Relaxed point defects in AlGa7O12 (R-3)

Each is one defect in a periodic cell, named by the atoms that it adds and removes. Nearby atoms may have rearranged, and its site needn't be the most stable one. Unless it was free, the lattice is the bulk crystal's, which may come from another functional.

One interstitial H atom (Al4Ga28HO48, charge +1), loosely relaxed in r2SCAN+rVV10:
81
Lattice="-4.9479 -8.57 0 -9.8958 0 0 0 -5.7133 -8.9013" pbc="T T T"
Al -4.97 -8.582 -8.704
Ga -12.351 -12.852 -8.614
Ga -7.443 -12.868 -8.61
Ga -9.864 -8.575 -8.64
O -10.612 -12.72 -7.808
O -5.702 -12.746 -7.808
O -13.339 -11.426 -7.753
O -8.404 -11.424 -7.817
O -10.569 -10.17 -7.847
O -5.685 -10.082 -7.828
O -8.167 -8.44 -7.769
O -10.896 -7.193 -7.779
O -5.882 -7.21 -7.815
O -3.223 -5.878 -7.758
O -8.16 -5.845 -7.788
O -3.346 -8.532 -7.73
Ga -12.231 -10.036 -7.074
Ga -7.406 -10 -6.979
Ga -9.902 -5.747 -6.987
Ga -4.971 -5.749 -6.978
Ga -9.865 -11.453 -6.361
Ga -4.987 -11.477 -6.432
H -4.177 -9.241 -6.414
Ga -7.416 -7.163 -6.37
Ga -2.506 -7.139 -6.339
O -11.653 -11.27 -5.584
O -6.679 -11.299 -5.583
O -8.922 -9.989 -5.562
O -4.177 -9.851 -5.612
O -11.638 -8.737 -5.588
O -6.451 -5.705 -5.581
O -4.182 -4.439 -5.558
O -6.628 -8.675 -5.51
O -4.241 -7.086 -5.513
O -9.147 -6.978 -5.537
O -1.478 -5.737 -5.531
O -9.186 -4.416 -5.543
Ga -7.446 -4.288 -4.753
Ga -9.891 -8.549 -4.738
Ga -2.454 -4.291 -4.727
Al -5.031 -8.502 -4.564
Ga -7.426 -9.989 -4.158
Al -9.901 -5.714 -4.213
Ga -4.947 -5.707 -4.157
Ga -12.327 -9.969 -4.129
O -13.376 -8.563 -3.375
O -10.625 -7.221 -3.37
O -8.241 -5.577 -3.37
O -10.836 -4.336 -3.363
O -5.942 -4.278 -3.352
O -8.193 -2.947 -3.378
O -10.623 -9.856 -3.328
O -5.685 -9.849 -3.346
O -8.396 -8.567 -3.311
O -5.709 -7.271 -3.321
O -3.229 -5.588 -3.312
O -3.205 -2.988 -3.335
Ga -12.344 -7.148 -2.526
Ga -7.451 -7.107 -2.517
Ga -9.917 -2.875 -2.535
Ga -4.935 -2.865 -2.537
Ga -9.872 -8.556 -1.914
Ga -4.951 -8.571 -1.867
Ga -7.445 -4.281 -1.937
Ga -2.459 -4.315 -1.92
O -11.616 -8.444 -1.135
O -6.691 -8.444 -1.097
O -8.956 -7.097 -1.083
O -3.959 -7.13 -1.106
O -11.549 -5.835 -1.076
O -6.677 -5.841 -1.135
O -9.164 -4.206 -1.112
O -4.193 -4.13 -1.086
O -6.429 -2.873 -1.101
O -1.511 -2.86 -1.108
O -9.129 -1.571 -1.112
O -4.219 -1.58 -1.063
Ga -4.96 -5.702 -0.313
Ga -7.396 -1.43 -0.281
Ga -2.484 -1.438 -0.278
Al -9.875 -5.717 -0.249

One interstitial H atom (Al4Ga28HO48, charge -1), loosely relaxed in r2SCAN+rVV10:
81
Lattice="-4.9479 -8.57 0 -9.8958 0 0 0 -5.7133 -8.9013" pbc="T T T"
Al -4.946 -8.572 -8.759
Ga -7.444 -12.852 -8.599
Ga -12.351 -12.84 -8.599
Ga -9.887 -8.594 -8.598
O -5.679 -10.062 -7.855
O -3.292 -8.464 -7.853
O -5.87 -7.193 -7.856
O -10.625 -12.708 -7.777
O -5.708 -12.723 -7.789
O -13.369 -11.423 -7.806
O -8.423 -11.423 -7.776
O -10.635 -10.157 -7.775
O -8.151 -8.423 -7.804
O -10.868 -7.155 -7.789
O -3.213 -5.874 -7.805
O -8.159 -5.839 -7.788
Ga -12.383 -9.98 -7.009
Ga -7.393 -9.997 -7.009
Ga -9.894 -5.715 -6.98
Ga -4.957 -5.741 -7.01
Ga -4.928 -11.403 -6.388
Ga -7.409 -7.17 -6.386
Ga -2.501 -7.139 -6.386
Ga -9.893 -11.429 -6.131
O -11.789 -11.309 -5.626
O -6.667 -11.294 -5.595
O -4.039 -9.932 -5.551
O -8.844 -9.848 -5.626
O -11.62 -8.698 -5.597
O -6.577 -8.673 -5.552
O -4.221 -7.103 -5.553
O -6.445 -5.719 -5.596
O -4.102 -4.557 -5.627
O -9.133 -6.972 -5.537
O -1.469 -5.745 -5.534
O -9.185 -4.424 -5.537
Al -4.946 -8.571 -4.691
Ga -9.912 -8.533 -4.72
Ga -7.445 -4.322 -4.721
Ga -2.431 -4.289 -4.72
H -4.947 -2.858 -4.454
Ga -12.41 -9.998 -4.191
Ga -7.395 -9.964 -4.191
Ga -4.928 -5.753 -4.19
Al -9.894 -5.716 -4.22
O -5.655 -9.863 -3.373
O -13.37 -8.542 -3.375
O -5.707 -7.314 -3.372
O -10.619 -7.184 -3.358
O -8.262 -5.612 -3.358
O -10.803 -4.354 -3.359
O -10.739 -9.729 -3.283
O -8.396 -8.568 -3.314
O -3.22 -5.588 -3.313
O -5.996 -4.438 -3.284
O -8.173 -2.993 -3.314
O -3.053 -2.977 -3.285
Ga -4.948 -2.857 -2.776
Ga -12.34 -7.147 -2.524
Ga -7.431 -7.117 -2.524
Ga -9.912 -2.884 -2.523
Ga -4.945 -8.572 -1.93
Ga -9.883 -8.544 -1.9
Ga -7.447 -4.289 -1.901
Ga -2.456 -4.308 -1.9
O -11.627 -8.414 -1.105
O -6.68 -8.447 -1.122
O -8.97 -7.092 -1.055
O -3.972 -7.131 -1.121
O -6.688 -5.863 -1.106
O -11.548 -5.823 -1.056
O -9.162 -4.224 -1.055
O -4.205 -4.128 -1.135
O -6.417 -2.862 -1.134
O -1.472 -2.863 -1.104
O -9.133 -1.564 -1.122
O -4.215 -1.577 -1.133
Ga -4.951 -5.692 -0.312
Ga -7.397 -1.436 -0.31
Ga -2.49 -1.446 -0.31
Al -9.894 -5.714 -0.15

One interstitial H atom (Al8Ga56HO96, atomic moments summing to 0.7 μB), relaxed in r2SCAN+rVV10:
161
Lattice="0 11.4267 4.4507 9.8958 -5.7133 4.4507 9.8958 5.7133 -4.4507" pbc="T T T"
Ga 9.895 5.712 -2.527
Ga 7.396 4.282 -1.911
Ga 12.386 4.264 -1.911
Ga 9.906 8.595 -1.911
O 10.875 1.444 -1.113
O 5.886 1.481 -1.084
O 15.773 1.49 -1.086
O 3.299 2.736 -1.087
O 8.17 2.72 -1.124
O 13.181 2.734 -1.084
O 5.673 4.357 -1.085
O 10.655 4.446 -1.08
O 15.566 4.357 -1.085
O 8.419 5.69 -1.079
O 13.351 5.716 -1.123
O 5.708 7.001 -1.115
O 10.614 7.005 -1.08
O 8.166 8.705 -1.123
O 13.104 8.697 -1.116
O 10.833 10.049 -1.084
O 8.235 11.302 -1.085
O 10.616 12.915 -1.088
Ga 9.89 2.872 -0.285
Ga 7.437 7.138 -0.286
Ga 12.359 7.131 -0.287
Al 4.954 2.859 -0.231
Al 14.838 2.862 -0.231
Al 9.894 11.421 -0.232
H -0.001 0.001 0
Al 9.896 5.712 0.235
Ga 2.493 1.448 0.28
Ga 7.408 1.432 0.289
Ga 12.382 1.438 0.286
Ga 17.291 1.434 0.28
Ga 4.952 5.697 0.285
Ga 14.848 5.698 0.289
Ga 7.432 10.008 0.29
Ga 12.356 10.004 0.285
Ga 9.905 14.256 0.28
O 1.782 -0.119 1.142
O 6.675 -0.129 1.133
O 11.635 -0.126 1.115
O 16.573 -0.131 1.133
O 4.234 1.569 1.082
O 9.138 1.568 1.116
O 14.124 1.566 1.084
O 19.004 1.602 1.143
O 1.496 2.853 1.133
O 6.428 2.878 1.084
O 11.396 2.854 1.131
O 16.315 2.881 1.081
O 4.19 4.125 1.083
O 14.084 4.127 1.085
O 9.174 4.214 1.087
O 6.67 5.843 1.131
O 11.555 5.839 1.086
O 16.565 5.844 1.135
O 3.97 7.126 1.113
O 8.958 7.088 1.085
O 13.865 7.128 1.114
O 6.686 8.442 1.116
O 11.622 8.442 1.13
O 9.176 10.133 1.085
O 14.083 10.139 1.115
O 6.448 11.423 1.134
O 11.373 11.448 1.082
O 9.138 12.688 1.082
O 11.619 14.417 1.134
O 8.902 15.656 1.141
Ga 4.931 -0.023 1.919
Ga 9.896 -0.001 1.915
Ga 14.829 -0.023 1.918
Ga 2.462 4.309 1.917
Ga 7.449 4.282 1.92
Ga 12.358 4.311 1.92
Ga 17.344 4.281 1.919
Ga 9.88 8.546 1.92
Ga 4.947 8.569 1.915
Ga 14.842 8.569 1.915
Ga 7.411 12.88 1.918
Ga 12.396 12.852 1.918
Ga 12.381 -1.454 2.532
Ga 7.396 -1.426 2.533
Ga 4.949 2.857 2.536
Ga 9.912 2.881 2.532
Ga 14.845 2.858 2.536
Ga 2.447 7.146 2.532
Ga 7.434 7.116 2.531
Ga 12.343 7.145 2.531
Ga 17.329 7.117 2.534
Ga 4.963 11.45 2.533
Ga 9.896 11.428 2.536
Ga 14.86 11.449 2.532
O 10.89 -4.229 3.309
O 8.173 -2.991 3.317
O 13.344 0.003 3.317
O 5.708 1.288 3.336
O 8.17 2.985 3.321
O 13.106 2.985 3.334
O 5.927 4.298 3.337
O 15.822 4.301 3.338
O 3.226 5.583 3.316
O 13.122 5.584 3.32
O 8.396 8.572 3.32
O 18.295 8.574 3.318
O 0.787 9.825 3.307
O 10.654 9.859 3.335
O 18.01 11.546 3.308
O 3.219 11.558 3.318
O 8.156 11.553 3.336
O 13.117 11.555 3.317
O 10.653 -1.262 3.369
O 8.419 -0.021 3.369
O 10.616 1.293 3.366
O 10.834 4.339 3.366
O 8.237 5.588 3.365
O 10.618 7.213 3.364
O 5.708 7.3 3.366
O 15.601 7.302 3.367
O 3.476 8.546 3.37
O 13.364 8.548 3.367
O 5.667 9.861 3.367
O 15.558 9.857 3.369
Ga 9.887 -2.829 4.171
Ga 7.436 1.423 4.165
Ga 12.36 1.418 4.161
Ga 4.943 5.728 4.162
Al 9.896 5.714 4.216
Ga 14.84 5.73 4.166
Ga 2.5 9.992 4.171
Ga 7.41 9.989 4.165
Ga 12.383 9.995 4.162
Ga 17.298 9.978 4.17
Al 9.898 0.005 4.682
Ga 7.432 4.296 4.738
Ga 12.355 4.289 4.737
Al 4.953 8.565 4.682
Ga 9.901 8.554 4.736
Al 14.838 8.568 4.682
O 9.176 -1.488 5.539
O 11.557 0.125 5.536
O 8.958 1.377 5.534
O 9.177 4.422 5.531
O 11.373 5.736 5.53
O 9.136 6.981 5.53
O 4.225 7.069 5.536
O 14.119 7.069 5.536
O 6.61 8.693 5.535
O 16.492 8.691 5.538
O 4.018 9.937 5.537
O 13.905 9.946 5.534
O 6.688 2.73 5.566
O 11.626 2.722 5.574
O 14.084 4.426 5.566
O 6.441 5.711 5.574
O 11.621 8.707 5.575
O 8.916 9.983 5.564
Ga 9.885 2.831 6.361
Ga 12.396 7.145 6.362
Ga 7.405 7.163 6.361
Ga 9.896 5.714 6.977
